Relaxed structures from a DFT study of the intrinsic stacking fault on (111) in a random fcc Al0.667Zn0.333 alloy

They can include metastable forms and reference structures, such as a clean host or a free molecule. Learned potentials proposed many of the starting structures, and made any amorphous part.

The alloy (Al48Zn24), relaxed in r2SCAN:
72
Lattice="8.4101 -4.8556 0 0 9.7112 0 -1.4017 0.8093 13.7879" pbc="T T T"
Zn 4.21 -0.805 1.14
Al 2.77 1.615 1.123
Al 1.392 4.044 1.146
Al 7.006 4.029 1.149
Al 2.849 6.495 1.14
Zn 5.626 -3.221 1.168
Al 1.404 -0.809 1.154
Zn 6.997 -0.825 1.176
Zn -0.025 1.632 1.171
Al 5.598 1.561 1.151
Al 4.207 4.036 1.158
Al 0.021 6.457 1.167
Al 4.242 -2.404 3.43
Al 0.003 0.002 3.448
Al 2.825 0 3.434
Al 1.37 2.441 3.442
Zn 7.011 -2.411 3.458
Zn 5.628 -0.017 3.452
Al 4.191 2.436 3.456
Al 7.002 2.392 3.463
Zn -0.029 4.857 3.468
Al 2.759 4.884 3.459
Al 5.615 4.865 3.452
Zn 1.399 7.279 3.469
Al 7.007 -4.024 5.749
Al 1.396 0.835 5.743
Al 4.216 0.818 5.733
Zn 7.012 0.802 5.744
Zn 2.792 3.248 5.741
Zn 5.608 3.226 5.743
Al -0.007 3.278 5.75
Al 4.203 5.661 5.739
Al -0.013 8.077 5.74
Al 2.798 8.091 5.733
Al 5.612 -1.596 5.76
Zn 1.392 5.667 5.752
Zn 5.622 -3.214 8.032
Al 1.409 -0.802 8.033
Zn 4.221 -0.818 8.033
Zn 7.001 -0.829 8.038
Zn -0.015 1.636 8.028
Al 2.801 1.603 8.035
Al 5.625 1.587 8.018
Al 1.394 4.027 8.029
Al 4.211 4.042 8.016
Al 7.01 4.062 8.029
Al -0.003 6.448 8.02
Al 2.812 6.482 8.035
Al 4.21 -2.424 10.33
Zn 7.024 -2.424 10.31
Al 0.013 0.024 10.315
Al 5.613 -0.011 10.324
Zn 1.39 2.42 10.308
Al 4.213 2.42 10.321
Zn 7.017 2.431 10.305
Al -0.014 4.835 10.326
Al 2.784 4.849 10.321
Al 5.617 4.873 10.318
Zn 1.377 7.282 10.301
Al 2.807 -0.003 10.353
Al 7.031 -4.021 12.625
Zn 2.814 -1.608 12.616
Zn 1.419 0.806 12.607
Zn 4.198 0.778 12.631
Al 6.988 0.807 12.634
Zn 0.005 3.23 12.597
Al 2.786 3.209 12.616
Al 5.605 3.232 12.621
Al 1.396 5.676 12.619
Al 4.202 5.676 12.638
Al 0.012 8.103 12.614
Al 5.623 -1.621 12.656

The alloy (Al48Zn24), relaxed in r2SCAN:
72
Lattice="8.4101 -4.8556 0 0 9.7112 0 0 -1.6185 13.782" pbc="T T T"
Zn 7.026 -4.027 1.137
Al 2.818 -1.616 1.108
Zn 5.636 -1.637 1.122
Zn 1.406 0.806 1.102
Al 4.209 0.79 1.119
Al 7.005 0.791 1.127
Zn 0 3.21 1.148
Al 2.755 3.221 1.15
Al 5.591 3.243 1.132
Al 1.387 5.666 1.134
Al 4.199 5.667 1.133
Al 0.002 8.129 1.143
Al 4.213 -2.419 3.428
Zn 7.022 -2.428 3.442
Al 2.758 0.016 3.427
Al 5.577 0.008 3.442
Zn 1.38 2.414 3.443
Al 7.008 2.417 3.449
Al 5.645 4.884 3.439
Al 1.397 7.265 3.447
Zn 8.404 -4.845 3.463
Al 8.4 -0.048 3.452
Al 4.17 2.452 3.459
Zn 2.808 4.852 3.472
Al 2.793 -1.592 5.744
Al 5.615 -1.6 5.731
Al 1.396 0.848 5.741
Zn 0.01 3.233 5.743
Al 5.603 3.23 5.745
Al 1.386 5.642 5.746
Al 4.196 5.667 5.739
Al 7.011 -4.016 5.767
Zn 4.194 0.826 5.76
Zn 7.009 0.79 5.76
Zn 2.795 3.243 5.758
Al 8.403 3.248 5.756
Zn 5.616 -3.237 8.042
Zn 1.381 -0.792 8.04
Al 4.195 -0.818 8.041
Al 7.028 -0.842 8.027
Al 2.795 1.603 8.038
Al 5.616 1.617 8.031
Al 1.402 4.02 8.043
Al 4.216 4.06 8.042
Zn 7.024 4.069 8.039
Al 0.003 6.479 8.041
Al 2.802 6.479 8.038
Zn 8.406 -3.256 8.051
Al 4.212 -2.434 10.337
Al 7.021 -2.439 10.321
Zn 0.009 0.006 10.314
Zn 2.789 -0.006 10.315
Al 5.616 -0.007 10.325
Al 1.391 2.404 10.334
Al 4.19 2.418 10.326
Al 7.027 2.452 10.32
Zn 2.79 4.849 10.319
Zn 0.015 4.866 10.326
Al 5.619 4.86 10.323
Al 1.417 7.315 10.312
Al 7.014 -4.038 12.646
Zn 2.821 -1.616 12.588
Zn 5.598 -1.646 12.612
Zn 1.399 0.793 12.615
Al 4.179 0.777 12.608
Al 7.021 0.805 12.616
Al 0.005 3.227 12.621
Al 2.805 3.233 12.62
Al 5.617 3.239 12.623
Al 1.429 5.682 12.594
Zn 4.218 5.668 12.602
Al 0.029 8.126 12.62

The alloy (Al48Zn24), relaxed in r2SCAN:
72
Lattice="8.4101 -4.8556 0 0 9.7112 0 1.4017 0.8093 13.7967" pbc="T T T"
Zn 5.628 -1.638 1.115
Zn 8.412 -1.643 1.13
Zn 1.394 0.827 1.101
Al 4.195 0.794 1.104
Al 7.004 0.76 1.123
Al 2.769 3.226 1.112
Al 5.603 3.249 1.127
Al 8.416 3.251 1.126
Al 1.401 5.656 1.139
Al 4.22 5.687 1.117
Zn 7.034 5.686 1.124
Al 2.809 8.106 1.1
Zn 8.412 -3.227 3.402
Al 4.231 -0.82 3.403
Zn 7.031 -0.825 3.401
Al 2.795 1.624 3.419
Al 5.616 1.622 3.422
Al 8.428 1.615 3.44
Zn 1.384 4.049 3.409
Al 4.183 4.059 3.43
Al 7.016 4.058 3.434
Zn 2.793 6.468 3.411
Al 5.605 6.472 3.419
Al 1.412 8.921 3.417
Al 5.617 -1.614 5.731
Al 8.416 -1.605 5.72
Al 1.397 0.811 5.741
Al 4.193 0.817 5.741
Al 7.004 0.822 5.739
Zn 1.393 5.666 5.744
Zn 4.183 5.668 5.747
Al 7 5.665 5.738
Al 2.792 8.065 5.728
Zn 8.407 3.232 5.76
Al 2.788 3.261 5.751
Zn 5.592 3.255 5.753
Zn 8.426 -3.215 8.045
Al 4.211 -0.809 8.043
Zn 7.03 -0.82 8.05
Al 8.418 1.595 8.037
Al 4.191 4.028 8.042
Al 7.01 4.052 8.029
Al 2.794 6.449 8.037
Al 5.609 6.483 8.041
Al 1.405 8.913 8.041
Zn 2.784 1.634 8.064
Al 5.59 1.605 8.052
Zn 1.386 4.023 8.052
Al 7.016 -2.422 10.334
Al 2.816 0.023 10.327
Al 8.416 -0.008 10.335
Zn 1.403 2.436 10.349
Zn 4.184 2.424 10.339
Al 7.011 2.422 10.334
Al 2.791 4.832 10.334
Al 5.592 4.851 10.329
Al 8.428 4.876 10.328
Zn 1.42 7.284 10.335
Zn 4.2 7.278 10.333
Al 5.609 -0.007 10.361
Zn 5.614 -1.611 12.624
Al 8.41 -1.605 12.645
Al 1.429 0.845 12.633
Zn 4.207 0.817 12.614
Zn 6.997 0.784 12.631
Zn 2.795 3.235 12.612
Al 5.579 3.211 12.613
Al 8.419 3.224 12.625
Al 1.41 5.645 12.63
Al 4.211 5.672 12.621
Al 7.019 5.67 12.63
Al 2.827 8.103 12.605

The alloy (Al48Zn24), relaxed in r2SCAN:
72
Lattice="8.4101 -4.8556 0 0 9.7112 0 -1.4017 0.8093 13.7916" pbc="T T T"
Zn 7.03 -4.031 1.128
Al 2.813 -1.611 1.115
Zn 5.636 -1.627 1.126
Zn 1.394 0.814 1.119
Al 4.2 0.791 1.11
Al 7.007 0.759 1.128
Zn 0.002 3.211 1.123
Al 2.77 3.22 1.117
Al 5.601 3.239 1.125
Al 1.402 5.648 1.139
Al 4.231 5.688 1.126
Al 0.005 8.096 1.128
Al 5.647 -3.218 3.414
Al 1.416 -0.812 3.417
Al 4.24 -0.822 3.405
Zn 7.049 -0.83 3.41
Zn 0.007 1.638 3.397
Al 2.783 1.613 3.403
Al 5.605 1.615 3.424
Zn 1.386 4.037 3.41
Al 4.169 4.057 3.423
Al 7.019 4.057 3.415
Al 0.005 6.441 3.436
Zn 2.804 6.468 3.406
Al 0.002 0.027 5.711
Al 2.821 0.013 5.727
Al 5.637 -0.009 5.717
Al 1.411 2.447 5.709
Zn 4.216 2.412 5.701
Zn 7.019 2.414 5.71
Zn 0.023 4.841 5.703
Zn 2.813 4.855 5.701
Al 5.606 4.852 5.717
Al 1.399 7.28 5.726
Al 4.203 7.283 5.713
Al 7.014 -2.413 5.752
Al 1.391 -0.796 8.039
Zn 6.987 -0.816 8.045
Al 5.592 1.603 8.027
Al 1.384 4.05 8.01
Al 4.201 4.047 8.018
Al 7.006 4.041 8.024
Al -0.015 6.462 8.033
Al 2.813 6.491 8.033
Zn 5.606 -3.21 8.053
Zn 4.194 -0.793 8.054
Zn -0.038 1.646 8.065
Al 2.765 1.628 8.05
Al 4.203 -2.416 10.34
Zn 7.001 -2.414 10.348
Al 0.001 0.029 10.33
Al 5.602 -0.004 10.337
Al 4.2 2.42 10.327
Zn 7.029 2.422 10.341
Al -0.013 4.831 10.328
Al 2.788 4.848 10.316
Al 5.623 4.872 10.33
Zn 1.399 7.29 10.342
Al 2.785 0.006 10.371
Zn 1.361 2.425 10.361
Al 7.03 -4.014 12.643
Zn 2.81 -1.6 12.642
Zn 1.391 0.816 12.645
Zn 4.185 0.794 12.631
Al 7.017 0.787 12.63
Zn -0.015 3.233 12.64
Al 2.77 3.208 12.612
Al 5.615 3.218 12.622
Al 1.411 5.669 12.62
Al 4.215 5.666 12.626
Al 0.026 8.103 12.611
Al 5.597 -1.601 12.657

The alloy (Al48Zn24), relaxed in r2SCAN:
72
Lattice="8.4101 -4.8556 0 0 9.7112 0 0 -1.6185 13.7903" pbc="T T T"
Zn 7.027 -4.026 1.135
Al 2.798 -1.611 1.131
Zn 5.629 -1.619 1.147
Zn 8.407 -1.641 1.148
Zn 1.378 0.814 1.142
Al 4.185 0.799 1.115
Al 7.001 0.76 1.133
Al 2.764 3.225 1.119
Al 5.595 3.244 1.131
Al 8.408 3.236 1.134
Al 1.4 5.647 1.149
Al 4.225 5.692 1.132
Al 5.64 -3.218 3.408
Al 1.408 -0.806 3.428
Al 4.231 -0.818 3.413
Zn 7.036 -0.822 3.419
Zn 0.002 1.635 3.398
Al 2.776 1.623 3.41
Al 5.596 1.629 3.427
Al 8.404 1.594 3.434
Zn 1.367 4.044 3.414
Al 4.149 4.066 3.426
Al 7.013 4.068 3.418
Zn 2.792 6.475 3.416
Al 4.197 -2.44 5.706
Al 7.017 -2.409 5.715
Al 0 0.024 5.722
Al 2.806 0.021 5.729
Al 5.628 0.012 5.711
Zn 8.408 0.004 5.71
Zn 4.197 2.435 5.701
Zn 7.009 2.438 5.699
Al 1.399 2.468 5.694
Al 5.59 4.847 5.712
Zn 2.776 4.864 5.698
Al 1.385 7.269 5.717
Zn 7.025 -4.03 7.999
Al 2.815 -1.617 8.027
Zn 5.63 -1.64 8.004
Zn 1.402 0.809 8.019
Al 4.216 0.795 8.02
Al 7.04 0.796 8.01
Zn 0.011 3.219 7.998
Al 2.801 3.229 7.999
Al 5.613 3.236 8.002
Al 1.397 5.642 8.017
Al 4.203 5.665 8.031
Al 0.004 8.126 8.021
Al 7.014 -2.425 10.303
Zn 2.785 -0.013 10.344
Al 5.61 -0.008 10.323
Al 1.4 2.39 10.316
Al 4.205 2.427 10.313
Al 7.028 2.431 10.327
Zn 0.01 4.84 10.337
Zn 2.804 4.848 10.342
Al 5.621 4.867 10.337
Al 1.407 7.277 10.33
Al 4.204 -2.427 10.365
Zn 0.004 0.011 10.352
Zn 2.788 -1.614 12.646
Zn 5.59 -1.633 12.644
Zn 1.393 0.795 12.639
Al 4.173 0.784 12.609
Al 7.014 0.791 12.628
Al 0.007 3.214 12.627
Al 2.812 3.244 12.621
Al 5.616 3.243 12.628
Al 1.422 5.665 12.618
Al 0.021 8.118 12.642
Al 7.003 -4.024 12.657
Zn 4.213 5.69 12.657

The alloy (Al48Zn24), relaxed in r2SCAN:
72
Lattice="8.4101 -4.8556 0 0 9.7112 0 1.4017 0.8093 13.7919" pbc="T T T"
Zn 1.373 0.828 1.139
Al 4.183 0.802 1.125
Al 6.998 0.765 1.134
Al 2.762 3.228 1.13
Al 8.404 3.244 1.126
Al 5.598 3.251 1.131
Al 4.231 5.689 1.13
Zn 7.03 5.691 1.143
Al 2.802 8.1 1.126
Zn 5.621 -1.616 1.162
Zn 8.396 -1.634 1.164
Al 1.399 5.648 1.151
Zn 8.408 -3.225 3.436
Al 4.226 -0.817 3.419
Zn 7.031 -0.819 3.441
Al 2.767 1.627 3.419
Al 5.593 1.63 3.431
Al 8.403 1.587 3.436
Zn 1.372 4.044 3.428
Al 4.157 4.066 3.435
Al 7.013 4.06 3.423
Zn 2.802 6.465 3.435
Al 5.645 6.494 3.417
Al 1.404 8.899 3.422
Al 7.015 -2.411 5.729
Al 2.802 0.023 5.723
Al 5.624 0.003 5.712
Zn 8.416 -0.01 5.7
Zn 4.202 2.431 5.71
Zn 7.015 2.415 5.715
Al 1.399 2.469 5.707
Al 5.601 4.841 5.714
Zn 2.789 4.85 5.708
Al 8.41 4.875 5.717
Al 1.388 7.262 5.714
Al 4.2 7.271 5.709
Zn 5.629 -1.637 8.008
Zn 8.407 -1.637 8.014
Zn 1.382 0.835 8.007
Al 4.205 0.796 8.019
Al 7.036 0.771 8
Al 2.803 3.218 8.012
Al 5.62 3.226 7.992
Al 8.417 3.245 8.008
Al 1.409 5.631 7.997
Al 4.219 5.662 8.001
Zn 7.026 5.682 8.001
Al 2.811 8.095 8.01
Zn 8.415 -3.228 10.297
Al 4.226 -0.813 10.322
Al 7.023 -0.814 10.329
Zn 2.812 1.621 10.305
Al 5.621 1.604 10.318
Zn 8.422 1.617 10.287
Al 1.396 4.033 10.322
Al 4.19 4.033 10.306
Al 7.009 4.053 10.295
Zn 2.795 6.466 10.277
Al 5.613 6.466 10.302
Al 1.414 8.922 10.299
Zn 5.609 -1.602 12.646
Al 1.42 0.845 12.613
Zn 4.188 0.822 12.637
Zn 6.99 0.806 12.649
Zn 2.782 3.243 12.641
Al 5.595 3.225 12.621
Al 8.418 3.221 12.615
Al 1.406 5.663 12.616
Al 4.212 5.661 12.622
Al 7.028 5.672 12.613
Al 2.819 8.09 12.621
Al 8.382 -1.589 12.67

The alloy (Al48Zn24), relaxed in r2SCAN:
72
Lattice="8.4103 -4.8557 0 0 9.7113 0 -1.4017 0.8093 13.7851" pbc="T T T"
Al 7.046 4.042 1.13
Zn 0.016 6.484 1.145
Zn 2.805 6.487 1.145
Al 5.597 6.476 1.144
Zn 1.403 8.879 1.146
Al 4.2 -0.798 1.165
Al 7.021 -0.794 1.172
Zn 0 1.612 1.167
Al 2.793 1.614 1.165
Al 5.64 1.636 1.15
Al 1.402 4.071 1.166
Al 4.207 4.06 1.154
Al 4.208 -2.414 3.448
Al 0.014 0.002 3.429
Zn 7.011 2.404 3.448
Al 1.374 7.275 3.411
Al 7.016 -2.41 3.455
Zn 2.811 -0.008 3.468
Zn 5.627 0.014 3.471
Al 1.41 2.443 3.463
Al 4.226 2.411 3.455
Al 5.617 4.838 3.465
Zn -0.005 4.873 3.473
Al 2.795 4.873 3.472
Al 5.607 -1.609 5.748
Al 4.213 0.81 5.735
Zn 7.001 0.809 5.742
Zn 5.611 3.238 5.741
Zn 1.386 5.663 5.743
Zn 4.208 5.667 5.745
Al 7.005 5.657 5.747
Al -0.038 8.056 5.721
Al 2.777 8.061 5.731
Al 1.4 0.812 5.752
Al 0 3.269 5.76
Al 2.837 3.261 5.76
Al 4.197 -0.805 8.035
Zn 7.006 -0.815 8.036
Zn -0.005 1.615 8.032
Zn 2.8 1.618 8.028
Al 5.6 1.629 8.009
Al 1.416 4.02 8.043
Zn 4.207 4.044 8.016
Al 6.98 4.039 8.039
Al 2.795 6.441 8.028
Al -0.01 6.455 8.018
Al 5.602 6.467 8.029
Al 1.384 8.894 8.037
Al 7 -2.444 10.326
Al 2.795 -0.011 10.326
Al 5.62 0.011 10.317
Al 1.404 2.42 10.322
Zn 7.01 2.437 10.325
Al 4.217 2.457 10.312
Zn 5.593 4.849 10.3
Al 0.016 4.874 10.32
Zn 2.815 4.857 10.31
Zn 1.386 7.271 10.314
Al 4.179 7.262 10.33
Al -0.034 9.68 10.341
Zn 7.021 -4.053 12.615
Al 5.612 -1.613 12.63
Al 1.364 0.791 12.636
Al 4.183 0.809 12.626
Al 7.007 0.86 12.63
Al 2.795 3.24 12.622
Zn 5.629 3.243 12.598
Al -0.012 3.26 12.631
Al 4.257 5.637 12.602
Al 1.428 5.698 12.618
Zn 0.009 8.083 12.62
Zn 2.8 8.088 12.605

The alloy (Al48Zn24), relaxed in r2SCAN:
72
Lattice="8.4103 -4.8557 0 0 9.7113 0 0 -1.6186 13.7922" pbc="T T T"
Al 7.041 -4.054 1.115
Al 5.578 -1.655 1.143
Zn 2.814 -1.635 1.119
Zn 1.409 0.828 1.119
Al 4.192 0.808 1.134
Al 7.013 0.806 1.141
Al 5.623 3.237 1.133
Al 2.802 3.264 1.138
Zn 1.422 5.679 1.106
Zn 4.221 5.665 1.102
Al 0.045 8.094 1.083
Al 0.002 3.255 1.181
Zn 4.197 -2.419 3.447
Al 0.008 0.014 3.426
Al 2.79 0.006 3.437
Al 5.612 -0.008 3.447
Al 2.793 4.867 3.423
Al 5.612 4.885 3.436
Al 1.403 7.277 3.412
Zn 7.021 -2.413 3.47
Zn 8.406 -0.007 3.462
Zn 1.39 2.45 3.477
Al 4.185 2.444 3.467
Al 7.005 2.426 3.451
Al 7.009 -4.033 5.744
Al 2.796 -1.606 5.749
Al 5.606 -1.61 5.734
Zn 8.396 -1.613 5.749
Al 1.397 0.842 5.748
Al 8.402 3.238 5.744
Al 1.367 5.636 5.726
Al 4.188 5.64 5.73
Al 4.232 0.834 5.762
Zn 7.009 0.812 5.753
Zn 2.79 3.239 5.753
Zn 5.608 3.235 5.761
Al 5.605 -3.232 8.037
Zn 1.399 -0.817 8.046
Zn 4.204 -0.809 8.05
Al 7.002 -0.801 8.024
Zn 0.002 1.604 8.044
Al 2.811 1.588 8.042
Zn 5.602 1.62 8.048
Al 8.383 1.615 8.046
Al 1.39 4.029 8.028
Al 4.193 4.017 8.04
Al 7.005 4.043 8.036
Al 2.79 6.472 8.036
Al 8.406 -4.876 10.33
Al 4.198 -2.436 10.332
Al 7.027 -2.42 10.325
Al 2.807 -0.008 10.333
Al 5.626 0.029 10.326
Al 1.418 2.442 10.326
Zn 4.207 2.432 10.324
Zn 7.002 2.42 10.31
Zn 2.788 4.85 10.318
Al 5.582 4.835 10.337
Zn 0.011 4.856 10.32
Al 1.374 7.251 10.332
Al 7.006 -4.044 12.63
Al 2.774 -1.653 12.636
Al 5.606 -1.617 12.626
Al 1.395 0.804 12.643
Al 4.213 0.814 12.62
Zn 7.045 0.818 12.594
Al 5.643 3.215 12.604
Al 0.02 3.275 12.634
Al 2.827 3.266 12.611
Zn 1.418 5.656 12.602
Zn 4.194 5.655 12.618
Zn 0.004 8.07 12.592

The alloy (Al48Zn24), relaxed in r2SCAN:
72
Lattice="8.4103 -4.8557 0 0 9.7113 0 1.4017 0.8093 13.7921" pbc="T T T"
Al 5.578 -1.637 1.127
Al 8.419 -1.595 1.134
Zn 1.412 0.813 1.11
Al 4.175 0.791 1.142
Al 7.018 0.816 1.132
Al 5.623 3.242 1.122
Al 8.464 3.226 1.083
Al 2.809 3.271 1.14
Zn 1.419 5.678 1.107
Zn 4.213 5.67 1.104
Al 7.04 5.658 1.126
Zn 2.807 8.053 1.095
Al 8.418 -3.217 3.421
Zn 4.195 -0.831 3.406
Zn 7.004 -0.817 3.403
Al 2.81 1.633 3.442
Al 5.622 1.601 3.431
Zn 8.416 1.616 3.398
Al 7.046 4.04 3.445
Zn 1.401 4.069 3.423
Al 4.229 4.053 3.435
Al 2.773 6.459 3.395
Al 5.602 6.464 3.435
Al 1.414 8.907 3.398
Al 5.604 -1.617 5.723
Al 8.418 -1.604 5.733
Al 1.394 0.798 5.74
Al 7.02 0.82 5.716
Zn 1.381 5.676 5.724
Zn 4.181 5.688 5.743
Al 2.781 8.082 5.726
Al 4.207 0.814 5.755
Zn 8.396 3.248 5.757
Al 2.8 3.263 5.753
Al 5.625 3.268 5.762
Zn 7.001 5.68 5.762
Al 8.405 -3.242 8.039
Al 4.187 -0.809 8.039
Al 7.007 -0.804 8.031
Al 8.398 1.629 8.015
Zn 1.407 4.031 8.049
Al 2.785 6.463 8.031
Al 5.586 6.454 8.042
Zn 2.805 1.605 8.06
Zn 5.608 1.621 8.056
Al 4.212 4.022 8.051
Zn 6.992 4.057 8.068
Al 1.364 8.899 8.057
Al 6.98 -2.445 10.337
Al 2.772 -0.037 10.347
Al 5.602 -0.013 10.334
Al 8.428 0.007 10.321
Al 1.395 2.401 10.342
Al 4.21 2.414 10.337
Al 7.03 2.456 10.335
Al 2.821 4.872 10.332
Zn 5.6 4.868 10.346
Zn 8.4 4.85 10.34
Zn 1.405 7.289 10.343
Zn 4.186 7.287 10.34
Zn 5.598 -1.628 12.611
Al 8.402 -1.611 12.625
Zn 1.405 0.794 12.617
Al 4.174 0.764 12.644
Al 7.002 0.809 12.629
Al 2.803 3.231 12.635
Al 5.613 3.239 12.623
Zn 8.436 3.247 12.607
Al 1.417 5.708 12.623
Al 4.228 5.697 12.62
Al 7.04 5.653 12.614
Zn 2.813 8.082 12.597

The alloy (Al48Zn24), relaxed in r2SCAN:
72
Lattice="8.4103 -4.8557 0 0 9.7113 0 -1.4017 0.8093 13.7942" pbc="T T T"
Al 7.031 -4.052 1.12
Al 5.576 -1.626 1.123
Zn 1.402 0.818 1.136
Al 4.178 0.807 1.137
Al 7.022 0.824 1.136
Al 5.613 3.244 1.126
Al 0.001 3.268 1.131
Al 2.802 3.283 1.14
Zn 1.42 5.683 1.101
Zn 4.215 5.671 1.112
Al 0.05 8.08 1.09
Zn 2.804 8.063 1.108
Al 5.616 -3.226 3.417
Al 1.422 -0.812 3.4
Zn 4.21 -0.815 3.403
Zn 7.014 -0.797 3.413
Al 0.002 1.644 3.418
Al 2.81 1.639 3.428
Al 5.627 1.606 3.427
Al 7.033 4.023 3.421
Zn 1.396 4.079 3.408
Al 4.21 4.068 3.445
Zn 0.013 6.458 3.398
Al 2.789 6.469 3.375
Al 7.009 -2.413 5.738
Al -0.005 0.006 5.72
Al 2.804 0 5.714
Al 5.62 -0.004 5.719
Al 1.408 2.441 5.718
Zn 7.03 2.421 5.702
Al 4.226 2.453 5.743
Zn 0.01 4.843 5.686
Zn 2.816 4.841 5.708
Zn 5.625 4.857 5.718
Al 1.386 7.251 5.704
Al 4.185 7.261 5.7
Al 4.195 -0.821 8.026
Zn 7.003 -0.822 8.048
Al 5.583 1.62 8.042
Al 1.407 4.036 8.013
Al 6.983 4.033 8.041
Al 2.785 6.446 8.042
Al -0.028 6.46 8.013
Al 5.604 6.458 8.038
Al 1.387 8.89 8.039
Zn -0.007 1.61 8.054
Zn 2.792 1.623 8.055
Zn 4.209 4.054 8.055
Al 6.998 -2.452 10.343
Al 2.791 -0.009 10.341
Al 5.613 0.005 10.329
Al 1.4 2.42 10.332
Zn 7.016 2.437 10.346
Al 4.22 2.461 10.344
Al 0.016 4.87 10.32
Zn 2.806 4.86 10.342
Al 4.17 7.266 10.344
Zn 5.605 4.847 10.352
Zn 1.383 7.279 10.359
Al -0.03 9.679 10.354
Al 5.596 -1.611 12.626
Al 4.199 0.818 12.632
Al 7.021 0.856 12.622
Al -0.007 3.234 12.637
Al 2.8 3.244 12.63
Zn 5.625 3.25 12.63
Al 1.415 5.702 12.627
Al 4.225 5.659 12.625
Zn 7.006 5.652 12.64
Zn 0.002 8.087 12.623
Zn 2.786 8.092 12.636
Al 1.368 0.771 12.655

The alloy (Al48Zn24), relaxed in r2SCAN:
72
Lattice="8.4103 -4.8557 0 0 9.7113 0 0 -1.6186 13.7865" pbc="T T T"
Al 7.028 -4.052 1.125
Zn 2.805 -1.645 1.142
Al 5.583 -1.625 1.138
Zn 1.398 0.806 1.145
Al 4.177 0.799 1.14
Al 7.02 0.822 1.14
Al 5.604 3.247 1.131
Al 0.001 3.266 1.138
Al 2.794 3.275 1.139
Zn 1.412 5.681 1.136
Zn 4.208 5.672 1.139
Al 0.045 8.08 1.116
Al 5.617 -3.226 3.422
Al 1.419 -0.808 3.413
Zn 4.21 -0.815 3.419
Zn 7.022 -0.803 3.414
Al 0.012 1.644 3.423
Al 2.814 1.635 3.429
Al 5.628 1.6 3.428
Al 7.028 4.024 3.432
Zn 1.401 4.072 3.415
Al 4.203 4.061 3.442
Zn 0.005 6.458 3.404
Al 2.781 6.47 3.395
Al 4.195 -2.453 5.699
Al 7.024 -2.412 5.716
Al 0.011 -0.003 5.721
Al 2.817 0.003 5.717
Al 5.629 -0.006 5.702
Al 4.246 2.444 5.738
Zn 7.023 2.424 5.714
Al 1.421 2.465 5.718
Zn 0.006 4.857 5.681
Zn 2.801 4.851 5.704
Zn 5.627 4.855 5.705
Al 1.373 7.247 5.702
Al 7.015 -4.038 8.013
Al 2.792 -1.622 8.01
Al 5.602 -1.608 8.016
Zn 1.408 0.806 8
Zn 4.218 0.801 8.007
Al 7.035 0.805 8.013
Zn 0.019 3.237 7.99
Al 2.833 3.201 8.033
Zn 5.607 3.221 8.01
Al 8.398 3.228 8.029
Al 1.409 5.622 8.017
Al 4.203 5.645 8.005
Al 8.404 -4.875 10.341
Al 4.194 -2.444 10.336
Al 7.017 -2.418 10.318
Al 2.803 0.007 10.316
Al 5.611 0.028 10.333
Zn 8.393 0.012 10.339
Al 1.39 2.441 10.322
Zn 4.172 2.433 10.345
Zn 6.974 2.428 10.331
Al 5.572 4.831 10.314
Zn 2.767 4.864 10.349
Al 1.37 7.261 10.346
Al 6.994 -4.038 12.619
Al 5.597 -1.615 12.63
Al 1.389 0.801 12.635
Al 4.191 0.815 12.624
Zn 7.017 0.832 12.63
Al 5.612 3.236 12.613
Zn 8.399 3.216 12.639
Al 0.006 3.289 12.626
Al 2.805 3.282 12.636
Zn 1.395 5.662 12.633
Zn 4.183 5.658 12.646
Al 2.766 -1.664 12.652

The alloy (Al48Zn24), relaxed in r2SCAN:
72
Lattice="8.4103 -4.8557 0 0 9.7113 0 1.4017 0.8093 13.7902" pbc="T T T"
Al 5.584 -1.615 1.14
Al 4.178 0.809 1.138
Al 7.022 0.821 1.147
Al 5.603 3.247 1.128
Al 8.451 3.232 1.114
Al 2.796 3.273 1.138
Zn 1.41 5.689 1.139
Zn 4.199 5.681 1.144
Al 7.021 5.667 1.126
Zn 2.809 8.079 1.139
Al 8.411 -1.59 1.15
Zn 1.397 0.811 1.153
Al 8.419 -3.215 3.428
Zn 4.212 -0.809 3.431
Zn 7.022 -0.799 3.433
Al 2.81 1.635 3.432
Al 5.623 1.604 3.427
Zn 8.41 1.607 3.429
Al 7.019 4.029 3.438
Zn 1.395 4.068 3.434
Al 4.197 4.066 3.448
Al 2.776 6.476 3.407
Al 5.611 6.491 3.426
Al 1.417 8.906 3.418
Al 7.009 -2.41 5.719
Al 2.805 0.007 5.724
Al 5.614 -0.002 5.697
Zn 8.407 0.002 5.686
Al 4.244 2.449 5.73
Zn 7.023 2.423 5.708
Al 1.408 2.468 5.724
Zn 2.796 4.851 5.706
Zn 5.619 4.857 5.71
Al 8.412 4.854 5.725
Al 1.37 7.251 5.709
Al 4.186 7.259 5.708
Al 5.596 -1.61 8.017
Zn 8.406 -1.617 7.994
Zn 1.402 0.813 8.007
Zn 4.2 0.807 7.998
Al 7.007 0.809 7.98
Al 2.822 3.203 8.023
Zn 5.623 3.229 7.996
Al 8.396 3.227 8.027
Al 1.397 5.636 7.991
Al 4.204 5.63 8.002
Al 7.008 5.662 8.004
Al 2.791 8.09 8.025
Al 8.406 -3.244 10.298
Al 4.192 -0.83 10.332
Al 7.008 -0.806 10.308
Al 2.788 1.596 10.328
Al 5.602 1.621 10.289
Zn 8.426 1.605 10.291
Zn 4.226 4.035 10.291
Zn 7.012 4.027 10.289
Al 1.418 4.056 10.309
Zn 2.81 6.454 10.298
Al 5.601 6.455 10.315
Al 1.377 8.87 10.349
Al 8.407 -1.607 12.616
Zn 1.387 0.797 12.638
Al 4.19 0.78 12.646
Al 7.026 0.827 12.618
Al 2.805 3.221 12.64
Al 5.61 3.244 12.594
Zn 8.406 3.242 12.639
Al 1.416 5.7 12.624
Al 4.188 5.686 12.619
Al 6.999 5.675 12.623
Zn 2.799 8.095 12.635
Zn 5.596 -1.612 12.652
